Relaxed structures: Fd-3m PrMg2(111) on Pnma PtSi(100)

2 cells of PrMg2(111) on 3 of PtSi(100), with [10-1] along [001]; the film is strained by +1.7% and −3.5% in the plane and +0.8% along its normal. The learned potential PET-MAD placed the film on the substrate, for up to three pairs of terminations. DFT then relaxed up to 6 Å on each side of the interface, with the rest of the substrate held and the rest of the film rigid, and the same atoms of each slab alone.

The interface (24 Mg, 12 Pr, 30 Pt and 30 Si atoms), relaxed in r2SCAN+rVV10:
96
Lattice="0 5.9317 0 -10.8184 0 0 0 0 40.96" pbc="T T F"
Si -9.926 0.511 6.732
Si -6.319 0.511 6.732
Si -2.713 0.511 6.732
Pt -8.123 1.81 7.548
Pt -4.517 1.81 7.548
Pt -0.911 1.81 7.548
Pt -9.924 4.213 7.655
Pt -6.318 4.213 7.655
Pt -2.712 4.213 7.655
Si -8.119 5.472 8.496
Si -4.513 5.472 8.496
Si -0.907 5.472 8.496
Si -9.921 2.467 9.329
Si -6.315 2.467 9.329
Si -2.709 2.467 9.329
Pt -8.12 1.109 10.385
Pt -4.513 1.109 10.385
Pt -0.907 1.109 10.385
Pt -9.924 4.755 10.474
Pt -6.318 4.755 10.474
Pt -2.712 4.755 10.474
Si -8.119 3.408 11.349
Si -4.513 3.408 11.349
Si -0.907 3.408 11.349
Si -9.917 0.491 12.215
Si -6.311 0.491 12.215
Si -2.705 0.491 12.215
Pt -8.114 1.819 13.181
Pt -4.508 1.819 13.181
Pt -0.901 1.819 13.181
Pt -9.917 4.113 13.238
Pt -6.311 4.113 13.238
Pt -2.705 4.113 13.238
Si -8.114 5.441 14.205
Si -4.508 5.441 14.205
Si -0.901 5.441 14.205
Si -9.913 2.516 15.046
Si -6.342 2.493 15.021
Si -2.69 2.484 15.012
Pt -4.516 1.17 15.902
Pt -8.129 1.174 15.983
Pt -0.897 1.179 15.969
Pt -6.351 4.801 16.017
Pt -2.669 4.799 15.979
Pt -9.915 4.801 16.081
Si -4.514 3.48 16.952
Si -0.874 3.44 17.089
Si -8.118 3.463 17.114
Si -6.296 0.469 17.825
Si -2.692 0.485 17.791
Si -9.897 0.484 17.923
Pt -4.508 1.781 18.665
Pt -0.921 1.744 18.836
Pt -8.043 1.765 18.831
Pt -2.748 4.069 18.76
Pt -6.199 4.124 18.878
Pt -9.91 4.064 18.982
Si -8.011 5.404 19.623
Si -1.022 5.363 19.64
Si -4.398 5.575 19.676
Pr -9.929 0.686 21.242
Mg -7.956 3.325 21.239
Pr -4.312 3.185 21.271
Mg -2.566 0.309 21.707
Pr -0.782 3.365 21.818
Pr -6.211 0.343 21.871
Mg -8.912 4.802 24.039
Mg -6.245 3.319 24.052
Mg -0.799 0.354 24.176
Mg -3.514 1.78 24.219
Mg -8.887 1.871 24.168
Mg -3.498 4.762 24.195
Pr -6.228 0.33 25.991
Pr -0.829 3.298 26.002
Mg -9.861 0.329 26.659
Mg -4.452 3.295 26.659
Pr -2.611 0.328 27.274
Pr -8.02 3.294 27.274
Mg -8.059 0.323 29.185
Mg -10.756 1.812 29.191
Mg -5.351 1.811 29.187
Mg -2.649 3.289 29.185
Mg -10.76 4.777 29.187
Mg -5.347 4.777 29.191
Pr -2.683 0.328 31.147
Pr -8.093 3.294 31.147
Mg -6.241 0.326 31.693
Mg -0.832 3.292 31.693
Pr -9.822 0.323 32.342
Pr -4.413 3.289 32.342
Mg -4.44 0.327 34.198
Mg -7.132 1.799 34.171
Mg -1.711 1.808 34.169
Mg -9.849 3.293 34.198
Mg -7.12 4.774 34.169
Mg -1.723 4.765 34.171

The strained slab of Fd-3m PrMg2(111) alone (24 Mg and 12 Pr atoms), relaxed in r2SCAN+rVV10:
36
Lattice="0 5.9317 0 -10.8184 0 0 0 0 26.88" pbc="T T F"
Pr -9.748 0.298 6.923
Pr -4.34 3.264 6.923
Mg -2.514 0.3 7.272
Mg -7.923 3.265 7.272
Pr -6.126 0.301 8.06
Pr -0.717 3.267 8.06
Mg -0.727 0.301 9.879
Mg -8.847 1.783 9.884
Mg -3.437 1.784 9.884
Mg -6.136 3.267 9.879
Mg -8.847 4.749 9.884
Mg -3.438 4.749 9.884
Pr -6.176 0.3 11.815
Pr -0.766 3.266 11.815
Mg -9.762 0.301 12.421
Mg -4.353 3.267 12.421
Pr -2.512 0.3 13.036
Pr -7.921 3.266 13.036
Mg -7.96 0.296 14.947
Mg -5.252 1.784 14.949
Mg -2.551 3.261 14.947
Mg -10.661 4.749 14.949
Mg -10.657 1.784 14.953
Mg -5.248 4.75 14.953
Pr -2.585 0.301 16.909
Pr -7.994 3.267 16.909
Mg -6.143 0.298 17.455
Mg -0.733 3.264 17.455
Pr -9.723 0.295 18.105
Pr -4.314 3.261 18.105
Mg -7.033 1.772 19.934
Mg -1.612 1.781 19.932
Mg -7.021 4.747 19.932
Mg -1.624 4.738 19.934
Mg -4.341 0.299 19.96
Mg -9.75 3.265 19.96

The interface (24 Mg, 12 Pr, 30 Pt and 30 Si atoms), relaxed in r2SCAN+rVV10:
96
Lattice="0 5.9317 0 -10.8184 0 0 0 0 40.96" pbc="T T F"
Si -9.926 0.511 6.737
Si -6.319 0.511 6.737
Si -2.713 0.511 6.737
Pt -8.123 1.81 7.552
Pt -4.517 1.81 7.552
Pt -0.911 1.81 7.552
Pt -9.924 4.213 7.659
Pt -6.318 4.213 7.659
Pt -2.712 4.213 7.659
Si -8.119 5.472 8.501
Si -4.513 5.472 8.501
Si -0.907 5.472 8.501
Si -9.921 2.467 9.333
Si -6.315 2.467 9.333
Si -2.709 2.467 9.333
Pt -8.12 1.109 10.39
Pt -4.513 1.109 10.39
Pt -0.907 1.109 10.39
Pt -9.924 4.755 10.478
Pt -6.318 4.755 10.478
Pt -2.712 4.755 10.478
Si -8.119 3.408 11.353
Si -4.513 3.408 11.353
Si -0.907 3.408 11.353
Si -9.917 0.491 12.22
Si -6.311 0.491 12.22
Si -2.705 0.491 12.22
Pt -8.114 1.819 13.186
Pt -4.508 1.819 13.186
Pt -0.901 1.819 13.186
Pt -9.917 4.113 13.243
Pt -6.311 4.113 13.243
Pt -2.705 4.113 13.243
Si -8.114 5.441 14.209
Si -4.508 5.441 14.209
Si -0.901 5.441 14.209
Si -6.317 2.482 15.014
Si -2.678 2.5 15.046
Si -9.947 2.509 15.053
Pt -8.126 1.175 15.903
Pt -4.508 1.174 15.9
Pt -0.905 1.162 16.008
Pt -6.317 4.787 15.973
Pt -9.948 4.811 16.094
Pt -2.68 4.806 16.07
Si -8.143 3.479 17.028
Si -4.482 3.48 17.012
Si -0.902 3.472 17.099
Si -6.301 0.394 17.777
Si -2.646 0.46 17.924
Si -9.967 0.464 17.955
Pt -8.078 1.726 18.648
Pt -4.525 1.73 18.637
Pt -6.285 3.995 18.789
Pt -0.902 1.851 18.885
Pt -9.951 4.161 19.023
Pt -2.647 4.157 18.992
Si -7.952 5.399 19.673
Si -4.621 5.414 19.706
Si -0.942 5.712 20.04
Mg -6.268 1.479 20.734
Mg -3.283 2.038 20.896
Mg -9.08 2.25 21.014
Mg -0.832 3.379 21.154
Mg -9.504 5.275 21.606
Mg -3.107 4.949 21.669
Pr -6.321 4.274 22.275
Pr -0.944 0.814 23.164
Mg -4.514 0.983 23.555
Mg -9.9 3.672 23.796
Pr -7.99 0.914 24.222
Pr -2.673 3.723 24.53
Mg -2.692 0.818 26.214
Mg -10.803 2.305 26.216
Mg -5.389 2.306 26.22
Mg -8.101 3.783 26.214
Mg -10.799 5.272 26.22
Mg -5.393 5.271 26.216
Pr -8.131 0.819 28.125
Pr -2.722 3.785 28.125
Mg -0.888 0.823 28.742
Mg -6.297 3.789 28.742
Pr -4.456 0.822 29.357
Pr -9.866 3.788 29.357
Mg -9.876 0.821 31.272
Mg -7.169 2.3 31.277
Mg -1.766 2.3 31.287
Mg -4.466 3.787 31.272
Mg -7.175 5.266 31.287
Mg -1.76 5.266 31.277
Pr -4.529 0.818 33.181
Pr -9.939 3.784 33.181
Mg -8.05 0.819 33.909
Mg -2.641 3.785 33.909
Pr -0.739 0.813 34.228
Pr -6.148 3.779 34.228

The strained slab of Fd-3m PrMg2(111) alone (24 Mg and 12 Pr atoms), relaxed in r2SCAN+rVV10:
36
Lattice="0 5.9317 0 -10.8184 0 0 0 0 26.88" pbc="T T F"
Mg -6.203 0.812 6.924
Mg -8.948 2.299 6.943
Mg -3.536 2.287 6.941
Mg -0.794 3.774 6.923
Mg -8.947 5.252 6.941
Mg -3.538 5.265 6.94
Pr -0.821 0.81 8.864
Pr -6.23 3.779 8.862
Mg -4.411 0.813 9.429
Mg -9.82 3.778 9.429
Pr -7.985 0.812 9.926
Pr -2.576 3.778 9.926
Mg -2.608 0.811 11.937
Mg -10.719 2.299 11.94
Mg -5.306 2.299 11.944
Mg -8.018 3.777 11.937
Mg -10.715 5.265 11.944
Mg -5.309 5.265 11.94
Pr -8.047 0.812 13.848
Pr -2.638 3.778 13.848
Mg -0.804 0.816 14.466
Mg -6.213 3.782 14.466
Pr -4.372 0.816 15.081
Pr -9.782 3.781 15.081
Mg -9.792 0.814 16.996
Mg -7.085 2.293 17.001
Mg -1.682 2.293 17.011
Mg -4.383 3.78 16.996
Mg -7.091 5.259 17.011
Mg -1.676 5.259 17.001
Pr -4.446 0.811 18.905
Pr -9.855 3.777 18.905
Mg -7.966 0.813 19.633
Mg -2.557 3.779 19.633
Pr -0.655 0.806 19.951
Pr -6.064 3.772 19.951
